Relaxed crystal structures

Fe6SiB (P21/m), relaxed in r2SCAN:
{"group": "P2_1/m", "cell": {"a": 5.876, "b": 6.817, "c": 4.433, "beta": 92.94}, "sites": [["Fe", "2e", -0.0025, 0.25, 0.9061], ["Fe", "2e", 0.5464, 0.25, 0.6099], ["Fe", "4f", 0.1606, 0.0536, 0.3718], ["Fe", "4f", 0.6972, 0.0545, 0.1413], ["B", "2e", 0.8913, 0.25, 0.428], ["Si", "2e", 0.3824, 0.25, 0.084]]}

Fe6BeSi (P-6m2), relaxed in r2SCAN:
{"group": "P-6m2", "cell": {"a": 5.006, "c": 4.096}, "sites": [["Be", "1c", "1/3", "2/3", 0], ["Si", "1f", "2/3", "1/3", 0.5], ["Fe", "3j", 0.837, 0.163, 0], ["Fe", "3k", 0.1659, 0.8341, 0.5]]}

MnFe6Ni (P-6m2), relaxed in r2SCAN:
{"group": "P-6m2", "cell": {"a": 5.062, "c": 4.353}, "sites": [["Mn", "1c", "1/3", "2/3", 0], ["Ni", "1f", "2/3", "1/3", 0.5], ["Fe", "3j", 0.8305, 0.1695, 0], ["Fe", "3k", 0.164, 0.836, 0.5]]}

ScHfFe6 (P-6m2), relaxed in r2SCAN:
{"group": "P-6m2", "cell": {"a": 4.946, "c": 15.916}, "sites": [["Sc", "1c", "1/3", "2/3", 0], ["Sc", "2h", "1/3", "2/3", 0.2134], ["Hf", "1f", "2/3", "1/3", 0.5], ["Hf", "2i", "2/3", "1/3", 0.2864], ["Fe", "1a", 0, 0, 0], ["Fe", "1e", "2/3", "1/3", 0], ["Fe", "1b", 0, 0, 0.5], ["Fe", "1d", "1/3", "2/3", 0.5], ["Fe", "2g", 0, 0, 0.2501], ["Fe", "6n", 0.8326, 0.1674, 0.1252], ["Fe", "6n", 0.1674, 0.8326, 0.3753]]}

HfTaFe6 (P-6m2), relaxed in r2SCAN:
{"group": "P-6m2", "cell": {"a": 4.876, "c": 15.814}, "sites": [["Ta", "1c", "1/3", "2/3", 0], ["Ta", "2h", "1/3", "2/3", 0.2098], ["Hf", "1f", "2/3", "1/3", 0.5], ["Hf", "2i", "2/3", "1/3", 0.2842], ["Fe", "1a", 0, 0, 0], ["Fe", "1e", "2/3", "1/3", 0], ["Fe", "1b", 0, 0, 0.5], ["Fe", "1d", "1/3", "2/3", 0.5], ["Fe", "2g", 0, 0, 0.2484], ["Fe", "6n", 0.8321, 0.1679, 0.1253], ["Fe", "6n", 0.1679, 0.8321, 0.3729]]}

TaWFe6 (R-3m), relaxed in r2SCAN:
{"group": "R-3m", "cell": {"a": 4.775, "c": 47.256}, "sites": [["Ta", "3a", 0, 0, 0], ["Ta", "6c", 0, 0, 0.0727], ["W", "3b", 0, 0, 0.5], ["W", "6c", 0, 0, 0.4284], ["Fe", "6c", 0, 0, 0.2499], ["Fe", "6c", 0, 0, 0.1664], ["Fe", "6c", 0, 0, 0.3335], ["Fe", "18h", 0.4984, 0.5016, 0.0424], ["Fe", "18h", 0.5012, 0.4988, 0.4577]]}

TiTaFe6 (R-3m), relaxed in r2SCAN:
{"group": "R-3m", "cell": {"a": 4.82, "c": 47.054}, "sites": [["Ta", "3a", 0, 0, 0], ["Ta", "6c", 0, 0, 0.0709], ["Ti", "3b", 0, 0, 0.5], ["Ti", "6c", 0, 0, 0.4287], ["Fe", "6c", 0, 0, 0.2502], ["Fe", "6c", 0, 0, 0.1666], ["Fe", "6c", 0, 0, 0.3335], ["Fe", "18h", 0.4984, 0.5016, 0.0424], ["Fe", "18h", 0.5014, 0.4986, 0.4574]]}

TiVFe6 (R-3m), relaxed in r2SCAN:
{"group": "R-3m", "cell": {"a": 8.12, "c": 5.18}, "sites": [["Ti", "3a", 0, 0, 0], ["V", "3b", 0, 0, 0.5], ["Fe", "9e", 0.5, 0, 0], ["Fe", "9d", 0.5, 0, 0.5]]}

TiTaFe6 (P-6m2), relaxed in r2SCAN:
{"group": "P-6m2", "cell": {"a": 5.139, "c": 4.528}, "sites": [["Ti", "1c", "1/3", "2/3", 0], ["Ta", "1f", "2/3", "1/3", 0.5], ["Fe", "3j", 0.8396, 0.1604, 0], ["Fe", "3k", 0.1616, 0.8384, 0.5]]}

VWFe6 (P-6m2), relaxed in r2SCAN:
{"group": "P-6m2", "cell": {"a": 5.058, "c": 4.487}, "sites": [["V", "1c", "1/3", "2/3", 0], ["W", "1f", "2/3", "1/3", 0.5], ["Fe", "3j", 0.8345, 0.1655, 0], ["Fe", "3k", 0.1653, 0.8347, 0.5]]}

VWFe6 (Amm2), relaxed in OFR2:
{"group": "Amm2", "cell": {"a": 4.113, "b": 4.886, "c": 9.021}, "sites": [["V", "2a", 0, 0, 0], ["W", "2b", 0.5, 0, 0.3696], ["Fe", "2a", 0, 0, 0.5253], ["Fe", "2b", 0.5, 0, 0.85], ["Fe", "4d", 0, 0.2453, 0.2574], ["Fe", "4e", 0.5, 0.2426, 0.1134]]}
